Relaxed structures from a DFT study of a free-standing 0.23 nm thick (110) film of Ta (Im-3m); 1 atomic layer

They can include metastable forms, forms that only their symmetry keeps from distorting, and reference structures, such as a clean host or a free molecule. Many lattices were held, and may come from another functional.

A film (1 Ta atom), relaxed in PBEsol:
1
Lattice="2.8655 0 0 -0.9551 2.7016 0 0 0 15" pbc="T T F"
Ta 0 0 7.5

A film (1 Ta atom), relaxed in r2SCAN:
1
Lattice="2.8655 0 0 -0.9551 2.7016 0 0 0 15" pbc="T T F"
Ta 0 0 7.5
